Relaxed structures: P63/mmc BN(0001) on P2/c GdTaO4(010)

10 cells of BN(0001) on 2 of GdTaO4(010), with [1-210] along [100]; the film is strained by +2.7% and −2.4% in the plane and +0.6% along its normal. The learned potential PET-MAD placed the film on the substrate, for up to three pairs of terminations. DFT then relaxed up to 6 Å on each side of the interface, with the rest of the substrate held and the rest of the film rigid, and the same atoms of each slab alone.

The interface (60 B, 16 Gd, 60 N, 64 O and 16 Ta atoms), relaxed in r2SCAN+rVV10:
216
Lattice="5.141 0 0 1.2379 10.5791 0 0 0 53.76" pbc="T T F"
O 4.016 2.881 6.727
O 2.053 5.063 6.725
O 4.636 8.17 6.727
O 2.672 10.352 6.725
Gd 5.294 1.325 7.682
Gd 5.913 6.614 7.682
Ta 3.032 3.969 7.831
Ta 3.651 9.259 7.831
O 1.66 2.725 8.569
O 4.407 5.21 8.572
O 2.279 8.015 8.569
O 5.026 10.5 8.572
O 1.393 0.063 9.377
O 4.055 2.581 9.378
O 2.012 5.353 9.377
O 4.674 7.87 9.378
Ta 2.725 1.322 10.065
Ta 3.344 6.612 10.065
Gd 0.464 3.968 10.416
Gd 1.083 9.258 10.416
O 3.907 0.508 11.249
O 1.541 2.136 11.247
O 4.526 5.798 11.249
O 2.16 7.426 11.247
O 4.216 3.185 12.14
O 1.853 4.75 12.14
O 4.835 8.474 12.14
O 2.472 10.039 12.14
Gd 0.155 1.322 12.967
Gd 0.774 6.612 12.967
Ta 3.035 3.967 13.36
Ta 3.654 9.257 13.36
O 1.701 2.689 14.078
O 4.369 5.245 14.078
O 2.32 7.979 14.078
O 4.988 10.534 14.078
O 1.391 0.045 14.751
O 4.059 2.6 14.751
O 2.01 5.334 14.751
O 4.678 7.89 14.751
Ta 2.725 1.322 15.469
Ta 3.344 6.612 15.469
Gd 0.464 3.967 15.862
Gd 1.083 9.257 15.862
O 3.907 0.54 16.689
O 1.544 2.105 16.689
O 4.526 5.829 16.689
O 2.163 7.394 16.689
O 4.216 3.185 17.602
O 1.853 4.75 17.602
O 4.835 8.474 17.602
O 2.472 10.039 17.602
Gd 0.155 1.322 18.428
Gd 0.774 6.612 18.428
Ta 3.035 3.967 18.822
Ta 3.654 9.257 18.822
O 1.701 2.689 19.539
O 4.369 5.245 19.539
O 2.32 7.979 19.539
O 4.988 10.534 19.539
O 1.391 0.045 20.213
O 4.059 2.6 20.213
O 2.01 5.334 20.213
O 4.678 7.89 20.213
Ta 2.725 1.322 20.931
Ta 3.344 6.612 20.931
Gd 0.464 3.967 21.324
Gd 1.083 9.257 21.324
O 3.907 0.54 22.15
O 1.544 2.105 22.15
O 4.526 5.829 22.15
O 2.163 7.394 22.15
O 4.203 3.16 23.073
O 1.866 4.774 23.072
O 4.821 8.451 23.077
O 2.485 10.064 23.077
Gd 5.294 1.322 23.911
Gd 0.774 6.613 23.911
Ta 3.034 3.967 24.27
Ta 3.653 9.257 24.275
O 1.709 2.699 24.957
O 4.357 5.237 24.956
O 2.329 7.989 24.96
O 4.976 10.526 24.96
O 1.349 0.067 25.765
O 4.098 2.581 25.755
O 1.967 5.355 25.753
O 4.717 7.87 25.764
Ta 2.723 1.327 26.479
Ta 3.341 6.61 26.476
Gd 5.604 3.968 26.71
Gd 6.221 9.258 26.724
O 3.705 0.278 27.613
O 1.752 2.388 27.616
O 4.312 5.55 27.613
O 2.357 7.656 27.613
N 2.292 9.238 30.314
N 4.866 9.234 30.329
N 1.018 7.119 30.415
N 3.589 7.119 30.42
B 2.303 7.806 30.358
B 4.871 7.805 30.39
B 3.578 9.93 30.36
B 6.147 9.931 30.378
N 2.331 0.771 30.455
N 4.905 0.772 30.463
B 1.046 1.463 30.488
B 3.615 1.459 30.473
N 1.036 2.889 30.546
N 3.609 2.886 30.507
B 2.32 3.576 30.509
B 4.891 3.579 30.545
N 2.313 5.003 30.462
N 4.885 5.003 30.524
B 1.025 5.695 30.476
B 3.599 5.695 30.458
B 2.329 0.69 33.708
B 4.899 0.69 33.708
N 1.042 1.38 33.723
N 3.612 1.38 33.722
B 1.035 2.805 33.739
B 3.605 2.806 33.74
N 2.318 3.496 33.745
N 4.888 3.496 33.745
B 2.31 4.922 33.735
B 4.881 4.922 33.733
N 1.023 5.612 33.725
N 3.593 5.612 33.726
B 1.016 7.038 33.699
B 3.586 7.037 33.7
N 2.299 7.728 33.689
N 4.869 7.728 33.687
B 2.292 9.153 33.683
B 4.862 9.153 33.683
N 3.575 9.843 33.683
N 6.145 9.843 33.682
N 2.326 0.786 36.97
N 4.896 0.786 36.97
B 1.038 1.476 36.97
B 3.609 1.476 36.97
N 1.031 2.901 36.97
N 3.602 2.901 36.97
B 2.314 3.592 36.97
B 4.884 3.592 36.97
N 2.307 5.017 36.97
N 4.877 5.017 36.97
B 1.019 5.707 36.97
B 3.59 5.707 36.97
N 1.012 7.133 36.97
N 3.583 7.133 36.97
B 2.295 7.823 36.97
B 4.865 7.823 36.97
N 2.288 9.249 36.97
N 4.859 9.249 36.97
B 3.571 9.939 36.97
B 6.141 9.939 36.97
B 2.324 0.781 40.225
B 4.894 0.781 40.225
N 1.036 1.471 40.225
N 3.606 1.471 40.225
B 1.029 2.897 40.225
B 3.599 2.897 40.225
N 2.312 3.587 40.225
N 4.882 3.587 40.225
B 2.305 5.013 40.225
B 4.875 5.013 40.225
N 1.017 5.703 40.225
N 3.588 5.703 40.225
B 1.01 7.128 40.225
B 3.58 7.128 40.225
N 2.293 7.819 40.225
N 4.863 7.819 40.225
B 2.286 9.244 40.225
B 4.856 9.244 40.225
N 3.569 9.934 40.225
N 6.139 9.934 40.225
N 2.331 0.795 43.59
N 4.901 0.795 43.59
B 1.043 1.485 43.589
B 3.614 1.485 43.589
N 1.036 2.91 43.59
N 3.607 2.91 43.59
B 2.319 3.6 43.589
B 4.889 3.6 43.589
N 2.312 5.026 43.59
N 4.882 5.026 43.59
B 1.024 5.716 43.589
B 3.595 5.716 43.589
N 1.017 7.142 43.59
N 3.588 7.142 43.59
B 2.3 7.832 43.589
B 4.87 7.832 43.589
N 2.293 9.258 43.59
N 4.863 9.258 43.59
B 3.576 9.948 43.589
B 6.146 9.948 43.589
B 2.338 0.758 46.926
B 4.908 0.758 46.926
N 1.05 1.449 46.926
N 3.62 1.449 46.926
B 1.043 2.874 46.926
B 3.613 2.874 46.926
N 2.326 3.565 46.926
N 4.896 3.565 46.926
B 2.319 4.99 46.926
B 4.889 4.99 46.926
N 1.031 5.68 46.926
N 3.601 5.68 46.926
B 1.024 7.106 46.926
B 3.594 7.106 46.926
N 2.307 7.796 46.926
N 4.877 7.796 46.926
B 2.3 9.221 46.926
B 4.87 9.221 46.926
N 3.582 9.912 46.926
N 6.153 9.912 46.926

The strained slab of P63/mmc BN(0001) alone (60 B and 60 N atoms), relaxed in r2SCAN+rVV10:
120
Lattice="5.141 0 0 1.2379 10.5791 0 0 0 30.24" pbc="T T F"
N 2.346 0.727 6.789
N 4.917 0.727 6.789
B 1.059 1.417 6.79
B 3.63 1.417 6.79
N 1.052 2.843 6.789
N 3.622 2.843 6.789
B 2.335 3.533 6.79
B 4.906 3.533 6.79
N 2.328 4.959 6.789
N 4.898 4.958 6.789
B 1.04 5.649 6.79
B 3.611 5.649 6.79
N 1.033 7.074 6.789
N 3.603 7.074 6.789
B 2.316 7.765 6.79
B 4.887 7.765 6.79
N 2.309 9.19 6.789
N 4.879 9.19 6.789
B 3.592 9.88 6.79
B 6.162 9.88 6.79
B 2.324 0.684 10.125
B 4.894 0.684 10.125
N 1.036 1.374 10.125
N 3.607 1.374 10.125
B 1.029 2.8 10.125
B 3.6 2.8 10.125
N 2.312 3.49 10.125
N 4.883 3.49 10.125
B 2.305 4.916 10.125
B 4.876 4.916 10.125
N 1.018 5.606 10.125
N 3.588 5.606 10.125
B 1.01 7.032 10.125
B 3.581 7.032 10.125
N 2.293 7.722 10.125
N 4.864 7.722 10.125
B 2.286 9.147 10.125
B 4.857 9.147 10.125
N 3.569 9.838 10.125
N 6.14 9.838 10.125
N 2.33 0.707 13.494
N 4.901 0.707 13.494
B 1.043 1.398 13.494
B 3.613 1.398 13.494
N 1.036 2.823 13.494
N 3.606 2.823 13.494
B 2.318 3.513 13.494
B 4.889 3.513 13.494
N 2.311 4.939 13.494
N 4.882 4.939 13.494
B 1.024 5.629 13.494
B 3.594 5.629 13.494
N 1.017 7.055 13.494
N 3.587 7.055 13.494
B 2.299 7.745 13.494
B 4.87 7.745 13.494
N 2.292 9.171 13.494
N 4.863 9.171 13.494
B 3.575 9.861 13.494
B 6.146 9.861 13.494
B 2.328 0.703 16.749
B 4.898 0.703 16.749
N 1.04 1.393 16.749
N 3.611 1.393 16.749
B 1.033 2.819 16.749
B 3.604 2.819 16.749
N 2.316 3.509 16.749
N 4.887 3.509 16.749
B 2.309 4.934 16.749
B 4.88 4.934 16.749
N 1.021 5.625 16.749
N 3.592 5.625 16.749
B 1.014 7.05 16.749
B 3.585 7.05 16.749
N 2.297 7.74 16.749
N 4.868 7.74 16.749
B 2.29 9.166 16.749
B 4.861 9.166 16.749
N 3.573 9.856 16.749
N 6.143 9.856 16.749
N 2.335 0.716 20.114
N 4.906 0.716 20.114
B 1.048 1.407 20.114
B 3.618 1.407 20.114
N 1.04 2.832 20.114
N 3.611 2.832 20.114
B 2.323 3.522 20.114
B 4.894 3.522 20.114
N 2.316 4.948 20.114
N 4.887 4.948 20.114
B 1.029 5.638 20.114
B 3.599 5.638 20.114
N 1.022 7.064 20.114
N 3.592 7.064 20.114
B 2.304 7.754 20.114
B 4.875 7.754 20.114
N 2.297 9.18 20.114
N 4.868 9.18 20.114
B 3.58 9.87 20.114
B 6.151 9.87 20.114
B 2.342 0.68 23.451
B 4.912 0.68 23.451
N 1.054 1.37 23.45
N 3.625 1.37 23.45
B 1.047 2.796 23.451
B 3.618 2.796 23.451
N 2.33 3.486 23.45
N 4.901 3.486 23.45
B 2.323 4.911 23.451
B 4.894 4.911 23.451
N 1.035 5.602 23.45
N 3.606 5.602 23.45
B 1.028 7.027 23.451
B 3.599 7.027 23.451
N 2.311 7.718 23.45
N 4.881 7.718 23.45
B 2.304 9.143 23.451
B 4.875 9.143 23.451
N 3.587 9.834 23.45
N 6.157 9.834 23.45
